Relaxed structures: amorphous Al68Si20La12 oxynitride with 12% N

A learned potential made each cell by melting and quenching, and DFT then relaxed it at 0 K.

A cell of the glass, with its volume free (Al26La5N7O52Si8), relaxed in r2SCAN+rVV10:
98
Lattice="10.6398 0 0 0 10.6398 0 0 0 10.6398" pbc="T T T"
Al 8.298 1.202 0.075
O 1.977 1.799 0.22
O 5.164 5.904 0.295
La 3.994 8.355 0.309
Al 8.669 6.238 0.608
Al 1.859 10.601 0.566
N 9.066 2.808 0.846
O 6.751 1.322 0.897
Al 0.222 2.137 0.864
O 0.682 9.272 0.925
O 3.719 3.79 1.188
O 6.345 9.452 1.21
O 0.89 3.779 1.369
Si 5.053 4.816 1.468
O 3.209 10.147 1.592
Al 8.071 3.739 2.045
O 6.286 3.904 1.954
Si 6.746 0.229 2.055
N 8.61 5.481 2.235
O 8.37 0.019 2.443
Al 2.33 3.871 2.354
O 0.35 1.324 2.532
O 3.225 7.736 2.573
O 1.961 5.508 2.937
O 4.592 5.481 2.943
Al 3.094 9.421 3.216
Al 9.295 1.305 3.277
O 5.939 0.779 3.36
Si 3.264 6.365 3.361
O 8.281 2.692 3.467
La 9.796 8.795 3.684
Si 8.468 6.014 3.818
O 7.431 7.284 3.836
O 1.348 9.424 3.765
O 2.545 3.176 3.896
O 4.854 9.107 4.003
O 3.128 0.44 4.073
Al 1.225 0.543 4.063
O 9.961 6.452 4.37
La 6.128 3.27 4.487
Al 4.818 0.183 4.622
O 9.999 0.533 4.7
Al 6.342 8.359 4.695
O 7.911 4.917 4.894
O 3.194 6.454 4.989
O 7.568 9.558 5.07
La 0.995 4.851 5.212
Al 2.904 2.288 5.383
O 1.391 1.455 5.589
N 4.671 1.832 5.731
O 10.091 3.264 6.141
O 10.081 8.695 6.078
Al 4.437 6.331 6.201
O 5.249 4.765 6.316
O 5.636 7.583 6.259
Al 10.425 1.403 6.404
Al 8.563 4.154 6.354
O 5.043 10.059 6.416
O 2.625 3.715 6.494
Al 8.578 9.545 6.505
O 7.368 2.912 6.556
Si 4.785 0.898 7.136
O 2.12 9.056 7.233
N 8.971 0.527 7.331
Al 0.568 8.255 7.303
Al 4.04 4.071 7.441
O 8.623 5.492 7.535
Al 5.977 8.977 7.504
O 0.811 6.411 7.644
O 7.663 8.546 7.593
Al 7.573 1.631 7.713
O 3.313 0.852 7.775
O 3.747 5.962 7.823
O 0.739 0.583 7.96
O 6.043 0.915 8.114
Si 2.159 10.421 8.128
Al 10.017 5.654 8.579
Al 2.29 6.13 8.756
La 6.556 6.258 8.776
O 10.489 8.838 8.846
O 4.251 3.259 8.935
Al 9.883 10.558 8.891
O 7.978 2.369 9.257
N 10.3 3.975 9.275
N 5.705 8.595 9.29
O 2.476 10.022 9.664
O 2.174 4.707 9.801
O 2.158 7.413 9.877
O 8.105 10.187 9.933
Si 8.85 3.563 9.962
Al 3.065 3.151 10.201
O 7.902 4.92 10.205
Al 0.549 8.073 10.329
Si 7.015 9.031 10.332
O 10.135 0.861 10.389
N 10.312 6.425 10.383
Al 0.598 4.816 10.631
O 7.75 7.585 10.607

A cell of the glass, with its volume free (Al27La4N7O52Si8), relaxed in r2SCAN+rVV10:
98
Lattice="10.5805 0 0 0 10.5805 0 0 0 10.5805" pbc="T T T"
O 5.62 0.545 0.064
O 8.299 4.705 0.345
O 10.533 0.133 0.566
Al 2.004 5.865 0.632
O 2.513 7.596 0.63
O 7.938 1.965 0.806
O 0.968 2.713 0.769
La 9.135 6.985 0.907
Al 8.726 0.382 0.955
Al 1.344 0.998 1.113
Al 6.218 1.889 1.117
O 5.186 8.562 1.216
O 7.543 9.645 1.193
O 3.087 0.648 1.32
O 3.631 5.568 1.388
Al 3.895 3.836 1.536
O 0.642 5.633 1.683
Al 3.955 7.359 1.684
O 5.594 3.474 1.938
La 9.43 3.338 2.154
Al 6.532 8.777 2.383
O 7.476 7.358 2.49
O 5.787 1.015 2.631
O 9.233 0.839 2.658
O 3.064 3.002 2.759
O 1.233 0.877 2.959
Al 3.08 1.32 3.026
O 10.453 9.086 3.145
O 9.282 5.777 3.23
O 3.986 7.616 3.346
Si 10.422 0.113 3.444
Al 0.466 5.641 3.426
O 7.676 3.192 3.472
Si 6.185 3.743 3.487
O 6.22 5.342 3.791
Al 7.707 6.281 3.826
Si 5.593 0.289 4.044
O 6.319 9.386 3.991
O 1.428 6.894 4.124
O 0.572 4.188 4.344
N 3.912 0.38 4.354
Al 0.535 8.362 4.598
O 5.258 3.218 4.729
Al 3.021 7.531 4.727
O 10.219 0.202 5.041
O 6.514 0.82 5.294
N 2.08 9.028 5.443
O 7.665 6.892 5.461
Si 3.064 10.389 5.693
Al 6.181 2.37 5.975
Si 0.511 4.294 5.998
O 3.987 7.074 6.096
N 10.162 8.051 6.09
La 7.992 9.497 6.059
O 7.321 3.599 6.338
La 5.556 5.389 6.267
O 0.097 2.739 6.431
O 2.204 0.946 6.519
Al 9.117 6.641 6.545
Al 0.085 0.981 6.564
O 1.871 4.929 6.57
N 9.699 4.972 6.684
O 4.203 9.846 6.833
O 8.874 1.258 7.017
Al 8.925 3.311 6.994
Al 1.054 8.599 7.082
O 5.366 2.101 7.501
Al 4.106 8.137 7.619
O 5.684 7.331 7.862
O 8.321 7.49 7.905
N 0.5 10.251 7.895
Al 5.099 0.324 8.024
O 6.802 10.503 7.976
O 4.063 4.598 8.113
Al 2.463 5.534 8.098
N 2.358 7.585 8.184
Al 2.044 0.736 8.369
Al 7.994 1.138 8.523
O 7.028 5.341 8.75
Si 7.018 6.994 8.697
O 8.293 2.956 8.769
O 3.759 1.197 8.932
O 1.408 2.278 8.887
Al 4.528 3.05 8.905
O 4.734 9.369 9.247
Al 10.285 9.942 9.529
O 8.671 0.04 9.679
Si 7.437 4.041 9.711
N 1.608 4.995 9.677
Al 1.841 8.341 9.79
O 2.222 10.09 9.832
O 6.022 3.228 9.992
Si 1.749 3.351 10.031
O 0.064 8.266 9.996
O 7.061 7.742 10.114
Al 3.876 0.077 10.396
Al 6.2 9.326 10.44
O 3.418 3.206 10.47

A cell of the glass, with its volume free (Al26La5N7O52Si8), relaxed in r2SCAN+rVV10:
98
Lattice="10.5818 0 0 0 10.5818 0 0 0 10.5818" pbc="T T T"
O 5.191 8.523 0.064
O 4.738 0.708 0.22
Al 2.502 3.497 0.234
O 0.257 0.373 0.324
O 4.678 6.077 0.394
N 4.509 3.389 0.476
Al 5.995 10.007 0.451
La 2.122 9.558 0.584
O 7.833 3.952 0.679
O 1.88 5.19 0.687
Al 6 7.173 0.807
N 9.963 7.001 0.982
Al 9.318 0.712 1.282
Al 3.271 6.068 1.423
O 8.831 9.557 1.488
O 2.057 2.462 1.553
Al 0.297 5.524 1.565
O 10.437 3.887 1.919
Al 4.478 0.793 2.001
O 2.825 7.627 2.136
Si 9.546 8.253 2.091
Si 4.789 3.661 2.239
O 5.872 10.267 2.195
O 8.162 1.654 2.333
Al 7.85 3.41 2.309
O 5.889 7.217 2.528
O 3.205 10.305 2.458
Si 0.862 2.738 2.606
O 0.493 8.756 2.605
O 10.52 1.387 2.796
N 3.786 4.988 2.857
O 4.457 2.218 2.968
N 6.26 4.138 2.981
O 1.081 6.158 3.21
Si 1.589 7.741 3.219
Al 5.658 5.8 3.539
O 8.851 7.703 3.462
La 4.68 8.938 3.813
Al 9.129 1.68 3.949
O 8.659 3.442 4.01
Al 2.264 4.923 3.963
N 1.46 3.331 4.087
O 7.248 5.93 4.549
O 2.138 8.345 4.59
O 8.457 0.302 4.802
Si 7.963 7.399 4.783
O 4.793 6.63 4.939
Al 7.421 4.146 5.013
O 6.834 8.554 5.071
O 5.396 0.153 5.252
La 4.248 2.13 5.43
O 10.159 1.806 5.571
O 2.494 5.594 5.604
Al 7.035 10.273 5.559
Al 0.635 3.169 5.71
O 6.466 2.924 5.913
Al 1.563 9.284 5.971
Si 4.022 5.855 6.112
O 8.794 7.363 6.149
O 2.652 0.032 6.206
O 10.435 9.439 6.317
Al 9.485 0.398 6.407
O 4.681 4.451 6.516
O 10.405 4.556 6.542
O 2.01 3.135 6.797
O 7.807 4.759 6.777
O 7.845 10.344 7.159
O 1.694 8.041 7.279
Al 6.27 3.973 7.45
Al 9.804 8.06 7.378
O 3.887 6.753 7.496
Si 9.196 4.889 7.625
Al 3.315 0.152 7.84
La 1.465 5.531 8.006
O 9.933 0.784 8.146
N 4.17 1.719 8.124
O 4.133 9.175 8.085
Si 3.04 7.986 8.232
Al 2.793 2.835 8.261
N 9.776 6.354 8.383
La 6.381 8.055 8.411
O 5.974 5.337 8.62
O 9.194 3.746 8.756
O 6.529 2.807 8.938
O 9.133 8.774 8.911
Al 8.461 10.57 8.928
O 1.987 10.57 8.97
O 3.254 4.354 9.096
Al 0.617 1.064 9.34
O 1.52 2.631 9.5
O 6.881 10.067 9.546
Al 5.104 2.018 9.686
O 2.491 7.536 9.652
Al 4.868 4.798 9.827
Al 8.09 2.995 9.874
Al 9.119 7.201 9.95
O 8.546 1.308 10.263
O 7.388 7.125 10.312

A cell of the glass, with its volume free (Al28La5N7O53Si7), relaxed in r2SCAN+rVV10:
100
Lattice="10.494 0 0 0 10.494 0 0 0 10.494" pbc="T T T"
Al 5.662 1.263 0.074
O 4.143 4.974 0.17
O 7.321 1.49 0.704
O 10.45 5.111 0.828
O 1.788 1.404 0.941
O 9.905 2.536 0.854
Si 8.037 7.402 0.95
N 9.908 10.335 0.853
Al 8.055 3.146 0.953
O 4.345 1.634 1.108
N 9.687 7.457 1.112
O 6.461 4.126 1.2
O 7.384 8.906 1.176
N 4.371 8.189 1.343
Al 8.11 0.022 1.383
Si 0.268 1.224 1.447
Al 2.787 7.253 1.479
La 3.215 3.624 1.937
Al 0.024 8.879 1.892
O 1.729 8.591 2.014
O 7.141 6.799 2.227
Al 5.89 8.386 2.347
La 3.324 10.381 2.298
Al 10.184 4.579 2.444
O 2.42 5.903 2.54
O 5.721 10.189 2.491
O 8.516 3.892 2.6
Al 6.737 5.139 2.815
O 0.552 0.788 2.996
O 1.004 3.464 2.971
O 8.203 0.382 3.096
O 5.125 5.641 3.422
O 9.855 8.834 3.516
O 10.339 5.851 3.62
Al 6.504 0.644 3.73
O 6.63 2.433 4.041
O 3.969 3.205 3.966
Al 1.753 6.054 4.14
O 5.503 8.135 4.235
Al 9.865 7.322 4.421
Al 8.204 3.389 4.547
O 7.357 4.952 4.532
Al 8.649 9.716 4.542
Si 0.988 3.189 4.596
Al 0.677 0.435 4.681
Si 4.891 6.62 4.685
N 4.775 0.806 4.823
Si 5.098 2.494 4.811
O 9.905 2.999 4.906
O 3.274 6.894 4.917
O 2.021 9.869 5.043
O 7.056 10.151 5.085
O 1.679 1.844 5.232
O 1.654 4.558 5.175
O 0.941 7.29 5.227
O 8.457 7.896 5.292
O 9.731 0.155 5.578
Al 5.553 9.469 5.66
Al 3.312 0.44 5.871
Al 2.446 8.274 5.861
N 5.636 6.263 6.203
O 5.372 3.292 6.257
Al 6.786 4.709 6.314
O 3.937 9.257 6.318
O 7.904 3.327 6.366
Al 7.276 7.304 6.464
O 6.503 8.739 7.129
La 1.01 5.535 7.233
O 8.079 5.914 7.204
O 3.693 1.377 7.344
La 9.117 1.651 7.391
O 1.965 7.744 7.448
O 6.622 1.014 7.578
Al 5.287 2.117 7.622
Al 4.737 6.134 7.906
N 3.179 5.127 8.098
O 0.194 3.222 8.324
Al 6.808 9.961 8.362
O 0.437 0.421 8.554
O 6.154 5.072 8.611
Al 8.059 5.503 8.95
O 4.45 7.534 8.907
O 8.436 9.986 8.878
La 2.175 1.66 9.101
O 10 5.798 9.126
Al 2.132 8.178 9.103
O 5.371 2.608 9.367
O 0.342 8.241 9.499
Al 10.02 9.794 9.523
Si 2.799 5.186 9.722
O 8.413 3.92 9.833
O 2.929 9.591 9.787
O 5.67 10.146 9.753
Al 10.347 3.922 9.943
Al 5.64 4.255 10.092
O 7.563 6.751 10.067
Al 4.51 8.794 10.083
O 1.833 3.921 10.181
N 1.979 6.64 10.31
Si 0.163 6.678 10.428

A cell of the glass, with its volume free (Al27La5N8O52Si8), relaxed in r2SCAN+rVV10:
100
Lattice="10.6058 0 0 0 10.6058 0 0 0 10.6058" pbc="T T T"
O 4.192 4.398 0.024
Al 6.858 6.728 0.056
N 10.597 5.045 0.624
Al 0.564 3.255 0.675
O 2.583 6.335 0.709
N 0.241 8.076 0.832
O 9.934 2.033 0.853
O 7.766 8.114 0.893
O 3.606 9.337 0.908
O 7.765 5.182 0.963
O 5.317 6.821 1.036
Al 4.057 5.579 1.3
Al 0.973 6.455 1.394
Al 7.505 9.836 1.451
N 9.371 10.35 1.575
O 2.365 1.513 1.777
Al 4.784 8.33 1.789
Al 2.988 10.532 2.027
O 5.593 3.052 2.072
Si 10.573 9.233 2.065
O 7.318 1.002 2.233
Al 9.104 1.559 2.446
O 1.234 3.574 2.415
O 6.182 9.205 2.46
Si 5.88 1.598 2.645
Al 7.951 4.669 2.646
O 1.449 9.793 2.637
O 4.554 0.558 2.808
O 9.147 3.396 2.825
O 4.132 5.119 2.98
Si 2.122 2.387 3.12
O 1.13 6.073 3.135
Al 10.542 4.691 3.246
O 9.099 5.876 3.275
O 4.274 7.99 3.504
O 9.978 8.649 3.508
Al 5.092 3.783 3.675
O 3.519 2.666 3.946
O 6.809 4.55 3.972
Al 8.954 7.385 4.107
Al 5.756 8.763 4.132
O 1.173 1.676 4.243
O 9.249 1.222 4.297
O 5.954 1.986 4.277
O 7.249 7.864 4.563
Al 4.421 1.009 4.669
La 2.988 6.265 4.69
O 0.037 4.066 4.946
Al 10.367 2.296 5.141
La 0.906 9.883 5.082
O 5.611 10.184 5.133
O 3.103 10.568 5.316
O 5.129 4.146 5.628
Al 6.939 4.23 5.721
O 1.488 7.684 5.677
O 9.301 7.2 5.822
La 7.505 0.594 5.927
Al 7.345 7.372 6.288
O 4.41 1.804 6.457
N 2.606 4.208 6.505
O 7.808 2.936 6.588
Al 0.828 4.097 6.551
O 5.529 7.508 6.616
Si 4.05 3.431 6.667
O 7.404 5.625 6.724
Al 0.211 7.051 6.691
O 9.707 10.309 6.693
Al 3.7 0.219 6.983
N 0.059 2.451 7.08
O 7.889 8.655 7.394
O 0.485 5.544 7.468
Si 9.424 9.235 7.868
O 4.129 9.407 7.906
O 2.367 0.622 7.976
Al 9.038 2.795 7.98
Si 4.813 7.916 8.019
O 0.167 8.288 7.966
O 6.52 0.272 8.069
O 4.506 3.8 8.202
Al 7.815 5.44 8.422
Al 1.101 1.669 8.54
O 3.519 7.069 8.506
Al 7.075 9.434 9.029
O 8.648 1.489 9.127
N 8.858 4.145 9.085
La 2.333 5.125 9.075
O 5.976 8.036 9.219
O 6.246 5.371 9.348
N 8.948 9.544 9.446
Al 6.918 1.273 9.469
La 2.135 9.192 9.484
Si 5.353 4.015 9.585
N 8.565 6.612 9.625
O 0.621 0.355 9.665
O 1.391 2.995 9.706
O 6.139 2.694 9.9
Al 9.635 0.527 10.392
Si 9.104 5.129 10.427
Al 9.247 8.06 10.494
O 6.75 10.482 10.55

A cell of the glass, with its volume free (Al27La4N7O52Si8), relaxed in r2SCAN+rVV10:
98
Lattice="10.4146 0 0 0 10.4146 0 0 0 10.4146" pbc="T T T"
La 10.031 6.222 0.001
O 4.756 2.735 0.275
O 1.987 6.452 0.387
O 9.863 8.637 0.673
Al 5.973 3.857 0.832
O 3.768 7.986 0.842
Si 4.706 9.361 0.853
O 8.666 1.214 1.136
N 6.278 8.586 1.13
Si 1.016 2.937 1.224
O 9.971 3.606 1.393
O 2.479 3.786 1.408
O 5.112 5.328 1.496
Al 6.015 6.822 1.939
Al 2.451 7.382 1.867
O 1.198 1.57 2.028
Al 8.635 2.661 2.241
O 7.758 6.442 2.153
O 6.911 3.312 2.306
O 4.753 10.156 2.344
Al 3.627 4.746 2.425
O 1.781 8.747 2.741
La 9.872 10.122 2.742
Al 6.117 9.148 2.947
O 4.481 3.353 3.045
O 2.942 6.189 3.088
La 3.246 1.361 3.262
O 9.462 4.974 3.402
O 5.417 7.581 3.422
Si 8.622 6.342 3.509
O 9.04 1.838 3.744
O 9.821 7.489 3.79
O 7.6 9.292 3.817
Si 5.974 3.424 3.904
O 1.671 3.708 4.419
Al 2.048 9.112 4.431
O 1.16 0.204 4.571
Al 0.134 4.444 4.624
O 5.59 1.978 4.681
O 5.46 4.893 4.651
O 7.432 3.653 4.771
O 7.669 6.531 4.867
O 3.689 9.549 4.911
La 4.114 6.877 5.337
Si 10.395 7.491 5.421
Al 7.611 8.42 5.39
Al 8.664 2.266 5.462
O 3.012 1.678 5.659
N 1.607 7.855 5.664
Al 6.895 5.089 5.773
O 10.37 5.875 5.762
O 9.741 3.589 5.927
Al 2.319 3.257 5.979
Al 1.094 0.908 6.28
O 9.752 0.922 6.321
O 5.964 8.234 6.266
N 9.267 8.357 6.271
Al 3.579 0.135 6.368
Al 5.842 1.878 6.418
O 7.451 10.092 6.381
O 3.22 4.605 6.546
O 7.502 2.177 6.825
Al 9.504 4.99 7.032
Al 9.047 9.951 7.106
O 1.242 2.528 7.19
O 5.433 5.708 7.242
Si 6.169 9.559 7.249
N 5.09 0.439 7.283
N 7.77 4.888 7.4
N 2.101 10.149 7.406
Al 1.801 8.304 7.506
O 5.279 3.175 7.587
Si 4.376 4.54 7.663
O 3.15 7.424 8.143
Al 7.465 3.18 8.347
O 0.085 4.869 8.46
Al 0.323 3.12 8.566
Al 6.773 5.776 8.714
O 0.484 8.111 8.733
O 6.724 9.225 8.696
O 3.312 1.949 8.872
O 9.253 10.196 8.938
O 9.127 2.564 8.964
Al 2.657 0.297 9.14
O 3.679 4.794 9.156
Al 5.035 1.394 9.309
O 6.81 1.653 9.328
O 8.011 6.871 9.475
O 5.48 6.787 9.597
Al 3.602 6.76 9.707
Si 0.05 9.314 9.748
Al 8.421 1.165 9.822
O 6.866 4.291 9.78
Al 6.763 8.03 9.898
O 1.313 2.92 10.007
Al 3.165 3.278 10.049
N 4.243 10.297 10.012
O 1.222 10.354 10.08
